Relaxed point defects in SrZrO3 (Pnma)

Each is one defect in a periodic cell, named by the atoms that it adds and removes. Nearby atoms may have rearranged, and its site needn't be the most stable one. Unless it was free, the lattice is the bulk crystal's, which may come from another functional.

One Zr vacancy (O48Sr16Zr15, charge -4), loosely relaxed in r2SCAN:
79
Lattice="0 0 11.5887 -5.8393 -8.209 5.7944 5.8393 -8.209 5.7944" pbc="T T T"
Sr -0.18 -1.881 2.744
Zr -2.918 -4.105 2.897
O 1.23 -3.739 4.117
O -1.667 -3.799 4.551
O -0.194 -6.157 5.408
Sr 3.489 -6.485 5.844
Sr -2.913 -6.2 5.774
Zr 0.005 -4.096 5.8
Zr -0.001 -0.005 5.794
O 0.095 -2.049 6.289
O 1.704 -7.911 7.002
O 1.691 -4.441 7.01
O -3.998 -7.898 7.12
O -1.261 -4.414 7.446
O -1.134 -7.973 7.54
O 4.537 -7.885 7.672
O -2.825 -10.286 8.217
O 3.054 -10.271 8.28
Sr 0.19 -6.122 8.601
Sr -0.188 -10.276 8.683
Zr -2.883 -8.225 8.7
Zr 2.917 -8.192 8.723
Zr -2.917 -4.107 8.692
Zr 2.918 -4.108 8.689
Sr -0.281 -1.928 8.955
O -2.967 -6.163 9.148
O 2.704 -6.143 9.184
O -4.595 -8.556 9.931
O 1.205 -8.612 9.932
O 1.229 -3.77 9.893
O 1.295 -11.897 9.956
O -1.646 -11.895 10.318
O -1.692 -3.805 10.339
O -1.678 -8.634 10.413
O 4.11 -8.526 10.445
O -0.17 -6.201 11.046
O 0.013 -14.196 11.177
Sr -3.157 -10.289 11.538
Sr 2.727 -10.284 11.545
Zr -0.009 -12.288 11.586
Zr 0 -8.212 11.587
Sr -2.728 -6.136 11.631
Sr 3.154 -6.136 11.634
Zr 0.01 -4.133 11.59
O 0 -2.226 11.992
O 0.171 -10.223 12.13
O -4.112 -7.894 12.732
O 1.69 -12.62 12.843
O 1.679 -7.793 12.765
O 1.646 -4.533 12.86
O 4.595 -7.867 13.246
O -1.204 -7.811 13.242
O -1.293 -4.524 13.219
O -1.229 -12.659 13.279
O -2.704 -10.281 13.989
O 2.964 -10.262 14.029
Sr 0.278 -14.492 14.239
Zr -2.917 -8.232 14.449
Zr 2.885 -8.198 14.481
Sr 0.185 -6.147 14.495
Zr 2.918 -4.108 14.486
Sr -0.191 -10.299 14.574
O -3.051 -6.151 14.888
O 2.824 -6.137 14.961
O -4.53 -8.534 15.509
O 1.131 -8.452 15.636
O 1.26 -12.007 15.732
O 3.996 -8.531 16.061
O -1.691 -11.98 16.163
O -1.706 -8.512 16.174
O -0.097 -14.373 16.892
Sr -3.481 -9.951 17.331
Zr -0.01 -12.327 17.376
Sr 2.893 -10.227 17.392
Zr -0.001 -8.209 17.382
O 0.189 -10.265 17.768
O 1.664 -12.619 18.626
O -1.233 -12.683 19.059
Sr 0.184 -14.533 20.418

One Zr vacancy (O48Sr16Zr15, charge -3, atomic moments summing to 0.9 μB), loosely relaxed in r2SCAN:
79
Lattice="0 0 11.5887 -5.8393 -8.209 5.7944 5.8393 -8.209 5.7944" pbc="T T T"
Sr -0.17 -1.904 2.761
O 1.231 -3.746 4.118
O -1.664 -3.806 4.548
O -0.191 -6.158 5.414
Zr -0.001 -8.21 5.794
Sr 3.454 -6.425 5.844
Sr -2.903 -6.188 5.778
Zr 0.007 -4.096 5.798
Zr -0.002 -0.004 5.796
O 0.089 -2.049 6.281
O 1.706 -7.912 7.001
O 1.689 -4.44 7.012
O -4.021 -7.908 7.114
O -1.26 -4.404 7.445
O -1.147 -7.975 7.534
O 4.538 -7.886 7.649
O -2.82 -10.285 8.225
O 3.054 -10.268 8.281
Sr 0.184 -6.121 8.598
Sr -0.183 -10.288 8.675
Zr -2.883 -8.229 8.703
Zr 2.905 -8.2 8.723
Zr -2.92 -4.108 8.69
Zr 2.919 -4.108 8.688
Sr -0.273 -1.949 8.921
O -2.966 -6.167 9.138
O 2.717 -6.15 9.17
O -4.591 -8.551 9.934
O 1.212 -8.605 9.933
O 1.23 -3.776 9.896
O 1.295 -11.904 9.958
O -1.645 -11.906 10.32
O -1.687 -3.803 10.334
O -1.68 -8.622 10.407
O 4.12 -8.522 10.426
O -0.168 -6.201 11.052
O 0.004 -14.201 11.172
Sr -3.161 -10.296 11.545
Sr 2.742 -10.288 11.548
Zr -0.005 -12.283 11.59
Zr 0.001 -8.211 11.587
Sr -2.743 -6.131 11.63
Sr 3.156 -6.133 11.631
Zr 0.004 -4.141 11.586
O 0.007 -2.22 11.992
O 0.168 -10.223 12.123
O 1.686 -12.62 12.842
O -4.121 -7.899 12.751
O 1.68 -7.805 12.771
O 1.646 -4.519 12.854
O 4.591 -7.871 13.246
O -1.212 -7.819 13.242
O -1.294 -4.517 13.218
O -1.231 -12.65 13.276
O -2.717 -10.274 14.005
O 2.964 -10.258 14.041
Sr 0.272 -14.466 14.263
Zr -2.905 -8.223 14.45
Zr 2.884 -8.195 14.475
Sr 0.183 -6.135 14.499
Zr -2.919 -4.105 14.484
Zr 2.917 -4.108 14.486
Sr -0.183 -10.304 14.578
O -3.051 -6.153 14.89
O 2.819 -6.14 14.955
O -4.533 -8.532 15.531
O 1.145 -8.45 15.644
O 1.26 -12.019 15.733
O 4.016 -8.52 16.067
O -1.691 -11.983 16.163
O -1.706 -8.509 16.172
O -0.092 -14.374 16.898
Sr -3.442 -10 17.333
Zr -0.01 -12.327 17.378
Sr 2.884 -10.241 17.394
O 0.185 -10.265 17.761
O 1.661 -12.615 18.63
O -1.235 -12.677 19.058
Sr 0.175 -14.513 20.402

One interstitial Sr atom (O48Sr17Zr16, charge +2), loosely relaxed in r2SCAN:
81
Lattice="0 0 11.5887 -5.8393 -8.209 5.7944 5.8393 -8.209 5.7944" pbc="T T T"
Zr 2.902 -4.094 2.903
Sr -0.123 -1.947 2.919
O 1.239 -3.764 4.094
O -1.671 -3.846 4.542
O -0.066 -6.156 5.378
Sr -2.573 -6.156 5.667
Zr 0.032 -4.096 5.741
Sr 3.17 -6.157 5.839
Zr 0.015 -0.028 5.867
O 0.158 -2.044 6.106
O -3.99 -8.068 6.835
O 1.743 -7.964 6.948
O 1.742 -4.35 6.948
O -1.14 -8.03 7.457
O 4.686 -7.795 7.497
O -1.139 -4.281 7.458
O -2.87 -10.253 8.328
O 3.13 -10.251 8.263
Sr -0.203 -10.249 8.644
Zr 2.829 -8.274 8.641
Sr 0.083 -6.156 8.634
Zr 2.829 -4.039 8.641
Sr -0.202 -2.065 8.643
Zr -2.848 -8.248 8.653
Zr -2.848 -4.064 8.653
O -2.766 -6.156 8.853
O 2.623 -6.156 9.071
O 1.214 -11.955 9.833
O -4.647 -8.176 9.826
O 1.25 -8.59 9.913
O 1.25 -3.722 9.914
O -1.682 -8.495 10.343
O -1.681 -3.818 10.342
O -1.707 -12.036 10.39
O 4.153 -8.352 10.361
O 0.04 -14.366 11.188
O 0.03 -6.157 11.166
Zr 0.003 -12.232 11.474
Sr -2.821 -6.157 11.521
Zr 0.003 -0.08 11.474
Sr 2.761 -10.254 11.554
Sr -3.059 -10.248 11.559
Zr -0.024 -8.217 11.585
Zr -0.025 -4.097 11.585
Sr 2.812 -6.155 11.711
O 0.056 -10.26 12.009
O 0.056 -2.053 12.007
O 1.849 -12.453 12.63
O -4.092 -7.991 12.761
O 1.656 -7.957 12.829
O 1.654 -4.357 12.83
O -1.252 -7.859 13.211
O -1.254 -4.455 13.209
O -1.154 -12.726 13.29
O 4.634 -8.097 13.333
Sr 0.902 -14.364 13.495
O -2.71 -10.271 14.057
O 2.971 -10.268 14.122
Sr 0.157 -6.156 14.431
Sr -0.123 -10.365 14.508
Zr -2.898 -8.207 14.452
Zr 2.903 -8.218 14.492
Zr -2.898 -4.105 14.452
O -3.059 -6.156 14.846
O 2.844 -6.156 14.819
Sr -0.939 -14.367 15.314
O 1.195 -12.342 15.623
O -4.625 -8.566 15.627
O 1.239 -8.547 15.682
O -1.672 -8.467 16.131
O -1.686 -12.171 16.154
O 4.131 -8.485 16.186
Sr -3.078 -10.269 17.349
Zr 0.032 -8.217 17.33
Sr 2.779 -10.273 17.353
O -0.145 -14.365 17.483
Zr 0.014 -12.284 17.454
O 0.156 -10.268 17.696
O 1.745 -12.531 18.557
O -1.207 -12.425 19.126
Sr 0.146 -14.365 20.177

One interstitial Zr atom (O48Sr16Zr17, charge +4), loosely relaxed in r2SCAN:
81
Lattice="0 0 11.5887 -5.8393 -8.209 5.7944 5.8393 -8.209 5.7944" pbc="T T T"
Zr 0.011 -0.015 0.051
Sr -0.19 -2.061 2.948
O 1.2 -3.924 4.061
O -1.68 -3.483 4.843
O -0.169 -6.202 5.345
Sr 3.112 -6.259 5.733
Zr 0.236 -4.316 5.76
Sr -2.793 -6.139 5.877
O 0.448 -2.059 6.27
O 1.711 -7.889 7.041
O -4.189 -7.858 7.053
O 1.711 -4.61 7.069
O -1.229 -7.959 7.438
O -1.148 -4.004 7.41
O 4.603 -8.035 7.538
O -2.823 -10.267 8.318
O 2.861 -10.267 8.472
Sr -0.266 -10.263 8.661
Zr -2.91 -8.201 8.659
Zr 2.878 -8.18 8.664
Sr 0.128 -6.159 8.727
O -2.885 -6.086 8.937
Sr 0.127 -2.056 9.033
O 2.957 -6.206 9.207
O 1.116 -12.154 9.874
O -4.638 -8.404 9.857
O 1.12 -8.378 9.874
O 1.306 -3.944 10.005
O -1.643 -3.729 10.312
O -1.788 -12.15 10.379
O -1.784 -8.382 10.376
O 4.161 -8.844 10.638
Sr 1.973 -10.267 11.019
O -0.217 -14.413 11.229
O -0.213 -6.119 11.226
Sr -2.725 -6.067 11.529
Zr -0.12 -12.409 11.606
Sr -2.888 -10.264 11.618
Zr -0.116 -8.123 11.605
Zr -5.603 -8.009 11.555
Zr 0.011 -4.101 11.64
Sr 3.042 -6.179 11.669
O -0.222 -10.265 11.866
O 0.174 -2.058 11.936
Zr 4.347 -10.266 12.226
O 1.602 -12.577 12.807
O 1.602 -7.953 12.809
O 1.652 -4.461 12.846
O -4.13 -7.716 12.864
O 4.695 -8.324 13.205
O -1.271 -12.61 13.281
O -1.276 -7.912 13.274
O -1.239 -4.295 13.329
O 2.926 -10.268 13.724
O -2.966 -10.266 14.155
Sr 0.172 -14.344 14.398
Sr 0.177 -6.187 14.397
Zr -2.885 -12.356 14.543
Zr 2.909 -12.279 14.488
Sr -0.174 -10.27 14.476
Zr 2.91 -8.256 14.488
Zr -2.886 -8.176 14.544
Zr 2.93 -4.123 14.453
O 2.952 -6.24 14.733
O -2.89 -6.118 15.004
O 1.323 -11.974 15.746
O 1.327 -8.566 15.746
O -4.53 -8.382 15.802
O -1.601 -11.945 16.127
O -1.595 -8.593 16.12
O 4.198 -8.595 16.105
O -0.173 -14.334 16.937
Zr 0.006 -12.268 17.382
Sr -3.033 -10.266 17.374
Sr 2.788 -10.266 17.436
Zr 0.007 -8.266 17.381
O 0.163 -10.268 17.832
O 1.709 -12.646 18.632
O -1.226 -12.577 19.032
Sr 0.133 -14.374 20.317
Zr 2.881 -12.353 20.255

One interstitial Zr atom (O48Sr16Zr17, charge +3, atomic moments summing to 0.8 μB), loosely relaxed in r2SCAN:
81
Lattice="0 0 11.5887 -5.8393 -8.209 5.7944 5.8393 -8.209 5.7944" pbc="T T T"
Sr -0.182 -2.058 2.927
O 1.183 -3.93 4.03
O -1.722 -3.524 4.766
O -0.126 -6.176 5.385
Sr 3.071 -6.265 5.726
Zr -5.832 -8.216 5.838
Zr 0.227 -4.221 5.782
Sr -2.746 -6.121 5.889
O 0.533 -2.048 6.236
O -4.179 -7.855 7.029
O 1.709 -7.9 7.06
O 1.729 -4.597 7.077
O -1.228 -7.954 7.447
O -1.16 -4.071 7.437
O 4.603 -8.029 7.53
O -2.828 -10.266 8.305
O 2.854 -10.267 8.446
Sr -0.257 -10.265 8.651
Zr -2.918 -8.2 8.66
Zr 2.899 -8.192 8.696
Sr 0.141 -6.157 8.702
Zr 2.953 -4.156 8.748
O -2.913 -6.093 8.946
Sr 0.108 -2.057 9.01
O 2.952 -6.208 9.223
O -4.652 -8.392 9.83
O 1.103 -12.141 9.875
O 1.11 -8.393 9.878
O 1.293 -3.937 9.993
O -1.65 -3.724 10.315
O -1.798 -12.144 10.385
O -1.794 -8.388 10.382
O 4.137 -8.826 10.571
Sr 1.98 -10.268 11.075
O -0.246 -14.414 11.206
O -0.24 -6.118 11.204
Sr -2.76 -6.055 11.523
Zr -0.121 -12.42 11.602
Sr -2.855 -10.265 11.646
Zr -5.604 -8.084 11.576
Zr -0.119 -8.113 11.602
Zr 0.007 -4.106 11.632
Sr 3.086 -6.198 11.683
O -0.223 -10.266 11.881
O 0.174 -2.057 11.931
Zr 4.35 -10.291 12.169
O 1.595 -12.594 12.803
O 1.597 -7.939 12.803
O 1.66 -4.466 12.824
O -4.106 -7.719 12.869
O 4.688 -8.277 13.219
O -1.26 -12.611 13.29
O -1.262 -7.917 13.288
O -1.24 -4.297 13.321
O 2.915 -10.271 13.76
O -2.948 -10.265 14.182
Sr 0.179 -14.354 14.43
Sr 0.181 -6.176 14.433
Zr 2.918 -12.27 14.47
Sr -0.165 -10.267 14.492
Zr 2.921 -8.268 14.464
Zr -2.884 -8.167 14.545
Zr 2.918 -4.122 14.457
O 2.933 -6.234 14.734
O -2.893 -6.118 15.018
O 1.317 -11.992 15.748
O 1.323 -8.546 15.746
O -4.546 -8.388 15.786
O -1.606 -11.962 16.139
O -1.602 -8.571 16.137
O 4.192 -8.6 16.106
O -0.135 -14.355 16.973
Zr 0.013 -12.286 17.387
Sr -3.03 -10.266 17.367
Sr 2.777 -10.265 17.433
Zr 0.016 -8.24 17.385
O 0.159 -10.265 17.817
O 1.704 -12.637 18.647
O -1.231 -12.578 19.036
Sr 0.139 -14.374 20.292
Zr 2.896 -12.343 20.284

O in place of one Sr atom (O49Sr15Zr16, charge -4), loosely relaxed in r2SCAN:
80
Lattice="0 0 11.5887 -5.8393 -8.209 5.7944 5.8393 -8.209 5.7944" pbc="T T T"
Sr -0.163 -2.029 2.935
O 1.194 -3.825 4.146
O -1.722 -3.748 4.546
O -0.225 -6.157 5.302
Zr -5.816 -8.19 5.846
Zr -0.068 -8.188 5.815
Sr -2.916 -6.154 5.8
Sr 3.14 -6.157 5.813
Zr -0.067 -4.126 5.814
O 0.053 -2.073 6.215
O -4.034 -8.269 6.779
O 1.606 -7.838 7.039
O 1.603 -4.477 7.041
O -1.311 -7.869 7.443
O 4.483 -7.945 7.35
O -1.313 -4.445 7.441
O -4.031 -6.156 8.066
O 3.015 -10.243 8.232
O -2.881 -10.236 8.377
Zr 2.851 -12.256 8.711
Zr -2.939 -12.248 8.707
Sr -0.321 -10.196 8.732
Zr 2.927 -8.174 8.67
Zr -3.08 -7.866 8.683
Sr 0.095 -6.156 8.728
Zr -3.08 -4.443 8.684
Zr 2.927 -4.142 8.67
Sr -0.32 -2.118 8.733
O 2.703 -6.158 9.161
O -2.216 -6.156 9.559
O 1.151 -11.972 9.838
O 1.245 -8.549 9.938
O 1.247 -3.764 9.939
O -4.546 -8.571 9.998
O 4.17 -8.544 10.315
O -1.682 -12.027 10.35
O -1.655 -8.575 10.353
O -1.655 -3.738 10.354
O -0.015 -14.366 11.111
O 0.045 -6.157 11.311
Sr -3.1 -10.246 11.493
Zr 0.023 -12.332 11.639
Zr -0.052 -8.239 11.563
Sr 3.011 -6.158 11.645
Zr -0.052 -4.074 11.564
Sr 2.745 -10.212 11.651
Sr -2.675 -6.155 11.853
O 0.013 -10.248 12.027
O 0.018 -2.065 12.027
O 1.803 -12.249 12.576
O 1.667 -7.954 12.834
O -4.173 -7.938 12.801
O 1.667 -4.361 12.834
O -1.36 -12.579 13.139
O 4.557 -8.005 13.249
O -1.272 -7.882 13.271
O -1.272 -4.43 13.272
O -2.827 -10.281 14.026
O 2.961 -10.285 14.173
Sr 0.205 -6.157 14.415
Sr -0.163 -10.285 14.522
Zr -2.988 -8.266 14.505
Zr 2.9 -8.273 14.502
O -3.111 -6.157 14.84
O 2.816 -6.156 14.875
O -4.69 -8.549 15.631
O 1.192 -8.49 15.735
O 1.293 -11.95 15.793
O -1.667 -11.98 16.107
O -1.722 -8.567 16.134
O 4.155 -8.493 16.148
O -0.206 -14.366 17.249
Zr -0.012 -16.397 17.338
Zr -0.011 -12.336 17.337
Sr 2.737 -10.277 17.289
Sr -3.094 -10.31 17.445
O 0.052 -10.241 17.804
O 1.664 -12.585 18.597
O -1.284 -12.519 19.04
Sr 0.103 -14.366 20.178

O in place of one Sr atom (O49Sr15Zr16, charge -1, atomic moments summing to 0.9 μB), loosely relaxed in r2SCAN:
80
Lattice="0 0 11.5887 -5.8393 -8.209 5.7944 5.8393 -8.209 5.7944" pbc="T T T"
Sr -0.209 -2.089 2.891
O 1.258 -3.822 4.118
O -1.663 -3.776 4.501
O -0.151 -6.157 5.328
Zr 0.035 -0.079 5.728
Sr -2.763 -6.154 5.797
Sr 3.115 -6.158 5.807
Zr -0.013 -4.116 5.778
O 0.13 -2.063 6.188
O -4.08 -8.005 6.917
O 1.63 -7.875 7.025
O 1.628 -4.441 7.021
O 4.47 -8.005 7.3
O -1.26 -7.931 7.416
O -1.263 -4.393 7.412
O -2.8 -10.258 8.246
O 2.975 -10.263 8.26
Sr 0.096 -6.154 8.64
Sr -0.17 -10.235 8.713
Zr -2.984 -8.161 8.654
Zr 2.946 -8.179 8.655
Sr -0.189 -2.073 8.702
O -2.845 -6.156 9.093
O 2.699 -6.156 9.071
O 1.229 -12 9.886
O -4.5 -8.753 9.945
O 1.292 -8.526 9.95
O 1.293 -3.784 9.951
O -1.637 -11.996 10.286
O -1.648 -8.528 10.299
O 4.208 -8.531 10.303
O -1.644 -3.788 10.297
O -0.095 -14.368 11.095
O -0.026 -6.157 11.167
Sr -3.033 -10.318 11.54
Sr 2.734 -10.273 11.527
Sr 2.838 -6.155 11.515
Zr -0.021 -4.075 11.549
Zr 0.013 -16.378 11.6
Zr 0.01 -12.355 11.602
Zr -0.021 -8.237 11.55
Sr -2.722 -6.155 11.603
O 0.098 -10.264 11.981
O 0.101 -2.05 11.986
O 1.755 -12.523 12.71
O -4.172 -7.87 12.779
O 1.648 -7.903 12.829
O 1.648 -4.408 12.833
O -1.369 -12.522 13.094
O 4.62 -8.08 13.239
O -1.267 -7.891 13.213
O -1.272 -4.422 13.209
O 3.028 -10.275 14.036
O -2.859 -10.258 14.052
Zr -2.893 -12.343 14.44
Zr 2.851 -12.343 14.446
Sr 0.177 -6.158 14.412
Sr -0.195 -10.223 14.474
Zr -2.957 -8.215 14.459
Zr 2.937 -8.238 14.454
O 2.926 -6.158 14.821
O -3.054 -6.157 14.887
O 1.348 -11.762 15.75
O -4.609 -8.527 15.68
O 1.263 -8.482 15.707
O -1.637 -11.983 16.09
O -1.661 -8.539 16.093
O 4.203 -8.529 16.085
O 0.523 -14.361 16.455
Zr 0.034 -12.227 17.278
Sr -3.11 -10.248 17.312
Sr 2.805 -10.208 17.331
Zr -0.007 -8.195 17.363
O -0.477 -14.361 17.524
O 0.123 -10.251 17.778
O 1.652 -12.652 18.571
O -1.224 -12.432 19.018
Sr 0.132 -14.377 20.185
Zr -2.919 -12.306 20.27
Zr 2.877 -12.31 20.25

O in place of one Sr atom (O49Sr15Zr16, charge -3, atomic moments summing to 0.9 μB), loosely relaxed in r2SCAN:
80
Lattice="0 0 11.5887 -5.8393 -8.209 5.7944 5.8393 -8.209 5.7944" pbc="T T T"
Sr -0.186 -2.035 2.925
O 1.2 -3.815 4.137
O -1.716 -3.759 4.551
O -0.215 -6.157 5.324
Zr -0.054 -8.2 5.809
Sr -2.871 -6.156 5.826
Sr 3.126 -6.156 5.815
Zr -0.053 -4.113 5.809
O 0.06 -2.07 6.219
O -4.071 -8.233 6.837
O 1.611 -7.845 7.037
O 1.61 -4.467 7.038
O 4.472 -7.954 7.347
O -1.303 -7.882 7.444
O -1.304 -4.431 7.444
O -3.876 -6.156 8.22
O -2.861 -10.243 8.335
O 3.002 -10.244 8.259
Zr -2.943 -12.272 8.692
Zr 2.855 -12.265 8.716
Sr -0.274 -10.229 8.721
Zr 2.922 -8.169 8.679
Zr -3.032 -8.046 8.691
Sr 0.1 -6.157 8.693
Zr -3.032 -4.266 8.692
Zr 2.923 -4.146 8.678
Sr -0.274 -2.085 8.721
O 2.691 -6.157 9.162
O -2.331 -6.156 9.52
O 1.168 -11.974 9.867
O 1.239 -8.547 9.938
O 1.24 -3.766 9.939
O -4.539 -8.618 10
O -1.684 -12.039 10.333
O -1.658 -8.606 10.317
O 4.166 -8.536 10.323
O -1.658 -3.708 10.318
O -0.007 -14.366 11.14
O -0.063 -6.157 11.243
Sr -3.093 -10.276 11.529
Zr 0.002 -16.405 11.633
Zr 0.003 -12.326 11.633
Sr 2.722 -10.227 11.613
Zr -0.053 -8.232 11.557
Sr 3.051 -6.157 11.642
Zr -0.052 -4.081 11.557
Sr -2.727 -6.157 11.857
O 0.01 -10.246 12.017
O 0.011 -2.067 12.015
O 1.769 -12.287 12.631
O -4.186 -7.944 12.82
O 1.649 -7.929 12.822
O 1.648 -4.385 12.823
O -1.366 -12.572 13.141
O 4.551 -7.979 13.237
O -1.287 -7.886 13.255
O -1.287 -4.426 13.255
O -2.837 -10.279 14.053
O 2.979 -10.278 14.13
Sr 0.182 -6.156 14.424
Sr -0.186 -10.277 14.515
Zr -2.984 -8.258 14.51
Zr 2.897 -8.25 14.486
O -3.098 -6.157 14.854
O 2.805 -6.156 14.873
O -4.672 -8.548 15.661
O 1.199 -8.497 15.725
O 1.301 -11.902 15.795
O -1.672 -11.988 16.116
O -1.717 -8.555 16.139
O 4.154 -8.482 16.128
O -0.157 -14.365 17.22
Zr -0.009 -16.402 17.334
Zr -0.008 -12.329 17.333
Sr 2.747 -10.247 17.324
Sr -3.117 -10.296 17.407
O 0.061 -10.243 17.807
O 1.652 -12.579 18.616
O -1.289 -12.543 19.03
Sr 0.107 -14.366 20.186

O in place of one Sr atom (O49Sr15Zr16, charge +1, atomic moments summing to 0.9 μB), loosely relaxed in r2SCAN:
80
Lattice="0 0 11.5887 -5.8393 -8.209 5.7944 5.8393 -8.209 5.7944" pbc="T T T"
Zr -2.915 -4.113 2.928
Sr -0.157 -2.057 2.897
O 1.313 -3.784 4.19
O -1.628 -3.711 4.496
O -0.161 -6.152 5.312
Zr -0.014 -8.17 5.784
Sr 3.072 -6.193 5.784
Zr -0.044 -4.121 5.771
Zr 0.014 -0.15 5.771
Sr -2.808 -6.139 5.885
O 0.12 -2.072 6.294
O -4.109 -8.029 6.966
O 1.586 -7.866 7.071
O 1.548 -4.521 7.076
O 4.4 -8.058 7.26
O -1.314 -7.897 7.381
O -1.316 -4.427 7.375
O -2.789 -10.256 8.266
O 2.914 -10.288 8.256
Zr 2.826 -4.165 8.546
Sr 0.007 -6.195 8.65
Zr -2.997 -8.167 8.696
Zr 2.92 -8.205 8.681
Sr -0.19 -10.207 8.801
Sr -0.159 -2.076 8.799
O 2.661 -6.181 9.119
O -2.844 -6.145 9.113
O 1.279 -12.019 9.94
O -4.493 -8.678 10.022
O 1.294 -8.55 9.979
O 1.448 -3.741 10.06
O -1.559 -11.99 10.215
O 4.228 -8.575 10.285
O -1.622 -8.509 10.291
O -1.543 -3.754 10.252
O -0.059 -14.363 11.156
O -0.067 -6.152 11.175
Sr -2.968 -10.308 11.519
Zr 0.021 -16.362 11.628
Zr 0.007 -12.352 11.617
Sr 2.72 -10.282 11.562
Zr -0.003 -8.21 11.574
Sr -2.687 -6.194 11.614
Sr 3.007 -6.178 11.64
Zr 0.015 -4.094 11.582
O 0.043 -10.256 11.971
O 0.079 -2.045 11.977
O 1.695 -12.457 12.804
O -4.232 -7.816 12.839
O 1.619 -7.908 12.863
O 1.619 -4.434 12.882
O -1.474 -12.55 13.018
O 4.545 -7.786 13.093
O -1.293 -7.901 13.2
O -1.289 -4.403 13.2
O -2.798 -10.31 14.124
O 3.077 -10.237 14.051
Zr 2.956 -8.201 14.449
Sr 0.172 -6.158 14.409
Zr 2.87 -12.324 14.497
Sr -0.074 -10.211 14.47
Zr -2.929 -8.209 14.489
O 2.863 -6.146 14.876
O -2.948 -6.172 14.958
O -0.671 -13.842 15.523
O -4.548 -8.526 15.74
O 1.336 -8.506 15.771
O -1.317 -12.567 15.891
O 1.415 -11.8 15.893
O 4.297 -8.48 16.01
O -1.599 -8.625 16.065
O -0.042 -14.302 16.735
Sr 2.939 -10.13 17.328
Sr -3.133 -10.149 17.394
Zr 0.196 -12.174 17.521
O 0.062 -10.249 17.864
O 1.634 -12.826 18.686
O -1.303 -12.663 18.856
Sr 0.117 -14.392 20.271
Zr -2.904 -12.296 20.261

O in place of one Zr atom (O49Sr16Zr15, charge +2, atomic moments summing to 3.4 μB), loosely relaxed in r2SCAN:
80
Lattice="0 0 11.5887 -5.8393 -8.209 5.7944 5.8393 -8.209 5.7944" pbc="T T T"
Sr -0.128 -2.076 2.998
O 1.268 -3.796 4.16
O -1.628 -3.856 4.508
O -0.084 -6.16 5.428
Sr 3.164 -6.235 5.757
Sr -2.753 -6.112 5.836
Zr 0.019 -4.104 5.805
Zr 0.005 -0.007 5.812
O 0.101 -2.059 6.227
O -5.703 -8.053 6.548
O 1.724 -7.959 7.025
O -4.433 -7.76 7.038
O 1.691 -4.448 7.006
O -1.361 -7.897 7.379
O -1.266 -4.393 7.443
O 5.028 -7.96 7.552
O 3.173 -10.267 8.217
O -2.911 -10.22 8.193
Sr 0.179 -6.159 8.545
Zr -2.932 -12.269 8.695
Sr -0.217 -10.313 8.696
Zr 2.897 -4.141 8.667
Zr 2.846 -8.285 8.75
Zr -2.892 -8.239 8.797
Sr -0.22 -2.075 8.757
O 3.001 -6.222 8.987
O -3.05 -6.164 9.06
O 1.307 -11.912 9.936
O 1.252 -8.562 9.876
O 1.211 -3.978 9.876
O -4.563 -8.528 9.971
O -1.656 -11.879 10.276
O -1.669 -8.61 10.318
O 4.179 -8.537 10.338
O -1.669 -3.696 10.334
O -0.195 -6.236 11.01
O -0.221 -14.217 11.097
Zr -0.001 -12.296 11.547
Sr 2.773 -10.33 11.546
Zr -0.065 -4.262 11.519
Sr -3.106 -10.306 11.62
Zr 0 -8.223 11.586
Sr -2.852 -6.121 11.592
Sr 3.13 -6.094 11.569
O 0.154 -10.211 12.019
O 0.393 -2.331 12.206
O 1.678 -7.811 12.744
O 1.657 -12.605 12.835
O -4.141 -7.89 12.804
O 1.584 -4.412 12.826
O -1.257 -12.44 13.236
O -1.228 -7.9 13.213
O -1.342 -4.604 13.165
O 4.617 -7.92 13.292
O 2.979 -10.242 14.041
O -2.959 -10.235 14.195
Zr 2.875 -8.176 14.366
Zr -2.864 -8.135 14.432
Sr 0.146 -14.164 14.527
Zr 2.915 -12.291 14.467
Sr -0.162 -10.283 14.52
Sr 0.162 -6.124 14.501
Zr -2.914 -4.11 14.461
O 2.785 -6.12 14.831
O -3.135 -6.169 14.966
O 1.252 -12.033 15.738
O -4.476 -8.779 15.671
O 1.315 -8.506 15.734
O -1.68 -12.064 16.129
O -1.578 -8.48 16.059
O 3.981 -8.464 16.209
O -0.093 -14.367 17.004
Sr 2.691 -10.277 17.35
Sr -3.092 -10.233 17.265
Zr -0.023 -12.299 17.407
Zr -0.005 -8.206 17.375
O 0.078 -10.255 17.776
O 1.632 -12.582 18.646
O -1.293 -12.603 19.021
Sr 0.127 -14.363 20.284
